Relaxed structures: Pm-3m LaZn(111) on Fddd TiSi2(001)

3 cells of LaZn(111) on 4 of TiSi2(001), with [11-2] along [110]; the film is strained by +4.4% and +3.8% in the plane and −2.9% along its normal. The learned potential PET-MAD placed the film on the substrate, for up to three pairs of terminations. DFT then relaxed up to 6 Å on each side of the interface, with the rest of the substrate held and the rest of the film rigid, and the same atoms of each slab alone.

The interface (18 La, 48 Si, 24 Ti and 18 Zn atoms), relaxed in r2SCAN+rVV10:
108
Lattice="9.513 0 0 4.7149 8.2623 0 0 0 38.4" pbc="T T F"
Si 2.381 1.488 7.497
Si 7.138 1.488 7.497
Si 4.732 2.642 7.499
Si 9.489 2.642 7.499
Ti 7.11 4.13 7.475
Ti 11.866 4.13 7.475
Si 4.739 5.619 7.497
Si 9.495 5.619 7.497
Si 7.09 6.773 7.499
Si 11.846 6.773 7.499
Ti 9.467 8.261 7.475
Ti 14.224 8.261 7.475
Ti 2.377 -0.001 9.578
Ti 7.134 -0.001 9.578
Si 4.777 1.376 9.606
Si 9.534 1.376 9.606
Si 2.334 2.752 9.605
Si 7.091 2.752 9.605
Ti 4.735 4.131 9.578
Ti 9.491 4.131 9.578
Si 7.135 5.507 9.606
Si 11.891 5.507 9.606
Si 4.692 6.883 9.605
Si 9.448 6.883 9.605
Si 1.158 0.661 11.711
Si 5.915 0.661 11.711
Ti 3.556 2.065 11.713
Ti 8.313 2.065 11.713
Si 5.951 3.47 11.711
Si 10.708 3.47 11.711
Si 3.515 4.792 11.711
Si 8.272 4.792 11.711
Ti 5.913 6.197 11.713
Ti 10.67 6.197 11.713
Si 8.309 7.601 11.711
Si 13.065 7.601 11.711
Si 3.505 0.675 13.824
Si 8.345 0.66 13.846
Ti 1.201 2.052 13.811
Ti 5.925 2.074 13.804
Si 3.576 3.481 13.839
Si 8.3 3.454 13.843
Si 10.684 4.789 13.813
Ti 8.28 6.201 13.809
Si 10.713 7.574 13.828
Si 5.894 4.8 13.881
Ti 3.549 6.196 13.857
Si 5.944 7.603 13.873
Si 7.017 1.202 15.822
Si 9.641 2.882 15.825
Si 9.505 5.465 15.845
Ti 4.737 0.013 15.88
Si 4.736 2.846 15.928
Si 2.39 1.408 16.04
Ti 2.382 4.168 16.011
Si 7.083 6.837 16.019
Si 11.845 6.833 16.04
Ti 9.516 0.027 16.054
Ti 7.133 4.081 16.073
Si 4.782 5.602 16.055
Si 8.409 1.929 17.502
Si 9.51 6.729 17.782
Si 4.771 1.544 17.894
Ti 9.499 4.126 18.038
Ti 4.736 4.219 18.14
Ti 7.336 8.205 18.132
Si 2.4 2.748 18.187
Ti 11.616 8.24 18.185
Si 7.321 5.48 18.268
Si 4.495 6.93 18.267
Si 11.773 5.497 18.374
Si 6.807 2.723 18.978
La 9.725 1.22 19.915
Zn 6.109 6.415 20.1
Zn 11.018 3.888 20.465
La 9.41 6.542 20.503
La 4.247 2.301 20.573
Zn 6.848 0.81 20.927
La 12.81 6.293 21.262
La 7.321 3.917 21.705
La 2.238 0.391 22.165
Zn 8.739 0.92 22.948
Zn 4.155 3.786 23.195
Zn 8.832 6.281 23.343
La 10.584 3.657 23.784
La 5.783 0.799 23.97
La 5.7 6.337 24.049
Zn 2.625 0.849 25.114
Zn 7.368 3.603 25.114
Zn 12.11 6.357 25.114
La 8.967 0.849 26.161
La 4.197 3.603 26.161
La 8.939 6.357 26.161
Zn 5.798 0.852 27.249
Zn 10.54 3.606 27.249
Zn 5.77 6.36 27.249
La 2.623 0.847 28.144
La 7.366 3.601 28.144
La 12.108 6.355 28.144
Zn 8.971 0.845 29.407
Zn 4.2 3.599 29.407
Zn 8.943 6.353 29.407
La 5.792 0.843 30.374
La 10.535 3.597 30.374
La 5.764 6.351 30.374
Zn 2.616 0.853 31.027
Zn 7.358 3.607 31.027
Zn 12.101 6.361 31.027

The strained slab of Pm-3m LaZn(111) alone (18 La and 18 Zn atoms), relaxed in r2SCAN+rVV10:
36
Lattice="9.513 0 0 4.7149 8.2623 0 0 0 24" pbc="T T F"
La 9.136 0.842 6.424
La 4.366 3.596 6.424
La 9.109 6.35 6.424
Zn 5.974 0.828 7.214
Zn 10.716 3.583 7.214
Zn 5.946 6.337 7.214
La 2.812 0.815 8.398
La 7.555 3.569 8.398
La 12.297 6.323 8.398
Zn 9.149 0.825 9.443
Zn 4.378 3.579 9.443
Zn 9.121 6.333 9.443
La 5.984 0.816 10.412
La 10.726 3.57 10.412
La 5.956 6.324 10.412
Zn 2.797 0.843 11.525
Zn 7.54 3.597 11.525
Zn 12.282 6.351 11.525
La 9.139 0.843 12.572
La 4.368 3.597 12.572
La 9.111 6.351 12.572
Zn 5.969 0.846 13.66
Zn 10.712 3.6 13.66
Zn 5.942 6.354 13.66
La 2.795 0.841 14.556
La 7.537 3.595 14.556
La 12.28 6.349 14.556
Zn 9.142 0.839 15.818
Zn 4.372 3.593 15.818
Zn 9.114 6.347 15.818
La 5.964 0.837 16.785
La 10.706 3.591 16.785
La 5.936 6.345 16.785
Zn 2.787 0.847 17.438
Zn 7.53 3.601 17.438
Zn 12.273 6.355 17.438

The interface (18 La, 48 Si, 24 Ti and 18 Zn atoms), relaxed in r2SCAN+rVV10:
108
Lattice="9.513 0 0 4.7149 8.2623 0 0 0 38.4" pbc="T T F"
Si 2.381 1.488 7.48
Si 7.138 1.488 7.48
Si 4.732 2.642 7.482
Si 9.489 2.642 7.482
Ti 7.11 4.13 7.457
Ti 11.866 4.13 7.457
Si 4.739 5.619 7.48
Si 9.495 5.619 7.48
Si 7.09 6.773 7.482
Si 11.846 6.773 7.482
Ti 9.467 8.261 7.457
Ti 14.224 8.261 7.457
Ti 2.377 -0.001 9.561
Ti 7.134 -0.001 9.561
Si 4.777 1.376 9.588
Si 9.534 1.376 9.588
Si 2.334 2.752 9.587
Si 7.091 2.752 9.587
Ti 4.735 4.131 9.561
Ti 9.491 4.131 9.561
Si 7.135 5.507 9.588
Si 11.891 5.507 9.588
Si 4.692 6.883 9.587
Si 9.448 6.883 9.587
Si 1.158 0.661 11.693
Si 5.915 0.661 11.693
Ti 3.556 2.065 11.696
Ti 8.313 2.065 11.696
Si 5.951 3.47 11.693
Si 10.708 3.47 11.693
Si 3.515 4.792 11.693
Si 8.272 4.792 11.693
Ti 5.913 6.197 11.696
Ti 10.67 6.197 11.696
Si 8.309 7.601 11.693
Si 13.065 7.601 11.693
Si 3.522 0.667 13.812
Si 8.298 0.664 13.813
Ti 5.934 2.064 13.8
Ti 10.684 2.074 13.821
Si 3.592 3.466 13.815
Si 8.347 3.462 13.843
Si 5.888 4.799 13.822
Si 10.625 4.797 13.824
Ti 3.534 6.191 13.809
Ti 8.302 6.194 13.816
Si 5.931 7.597 13.803
Si 10.709 7.592 13.806
Ti 4.766 0.009 15.924
Si 2.415 1.439 15.942
Si 7.16 1.361 15.909
Ti 11.866 4.126 15.922
Si 11.815 6.813 15.938
Si 7.074 6.904 15.911
Ti 4.729 8.254 15.942
Si 4.713 2.702 15.953
Si 9.464 2.734 16.033
Ti 7.093 4.125 15.951
Si 4.762 5.549 15.959
Si 9.485 5.533 16.027
Ti 2.281 0.081 18.016
Si 7.133 2.61 18.025
Si 7.122 5.66 18.024
Ti 11.759 8.185 18.014
Si 9.333 1.264 18.122
Si 2.559 2.794 18.108
Ti 4.882 4.126 18.056
Si 12.055 5.455 18.077
Si 9.265 7.035 18.126
Si 4.738 1.388 18.159
Ti 9.519 4.131 18.218
Si 4.707 6.846 18.211
Zn 10.658 6.266 19.918
Zn 1.197 2.016 19.96
Zn 7.006 4.135 19.959
La 7.641 1.3 20.667
La 7.549 6.991 20.685
La 3.312 4.23 20.773
Zn 9.436 4.149 21.159
Zn 4.557 1.359 22.023
Zn 4.505 6.984 22.069
La 1.4 1.489 23.002
La 6.327 4.13 23.023
La 10.824 6.799 22.999
Zn 7.73 1.248 23.972
Zn 3.107 4.159 23.989
Zn 7.709 6.992 23.991
La 4.617 1.392 25.048
La 9.36 4.146 25.048
La 4.59 6.9 25.048
Zn 1.447 1.392 26.095
Zn 6.189 4.146 26.095
Zn 10.932 6.9 26.095
La 7.786 1.39 27.183
La 3.016 4.144 27.183
La 7.758 6.899 27.183
Zn 4.616 1.394 28.127
Zn 9.359 4.148 28.127
Zn 4.589 6.902 28.127
La 1.445 1.389 29.201
La 6.188 4.143 29.201
La 10.93 6.897 29.201
Zn 7.786 1.39 30.338
Zn 3.016 4.144 30.338
Zn 7.758 6.898 30.338
La 4.617 1.382 31.067
La 9.36 4.136 31.067
La 4.59 6.891 31.067

The strained slab of Pm-3m LaZn(111) alone (18 La and 18 Zn atoms), relaxed in r2SCAN+rVV10:
36
Lattice="9.513 0 0 4.7149 8.2623 0 0 0 24" pbc="T T F"
Zn 1.546 1.341 6.491
Zn 6.288 4.096 6.491
Zn 11.031 6.85 6.491
La 7.88 1.357 7.179
La 3.109 4.111 7.179
La 7.852 6.865 7.179
Zn 4.703 1.371 8.138
Zn 9.445 4.125 8.138
Zn 4.675 6.879 8.138
La 1.531 1.37 9.388
La 6.274 4.124 9.388
La 11.017 6.878 9.388
Zn 7.874 1.373 10.301
Zn 3.103 4.127 10.301
Zn 7.846 6.881 10.301
La 4.699 1.377 11.42
La 9.442 4.132 11.42
La 4.671 6.886 11.42
Zn 1.528 1.377 12.467
Zn 6.271 4.132 12.467
Zn 11.013 6.886 12.467
La 7.867 1.376 13.555
La 3.097 4.13 13.555
La 7.84 6.884 13.555
Zn 4.698 1.379 14.498
Zn 9.44 4.133 14.498
Zn 4.67 6.888 14.498
La 1.526 1.375 15.572
La 6.269 4.129 15.572
La 11.012 6.883 15.572
Zn 7.868 1.375 16.709
Zn 3.097 4.129 16.709
Zn 7.84 6.883 16.709
La 4.699 1.368 17.438
La 9.442 4.122 17.438
La 4.671 6.876 17.438
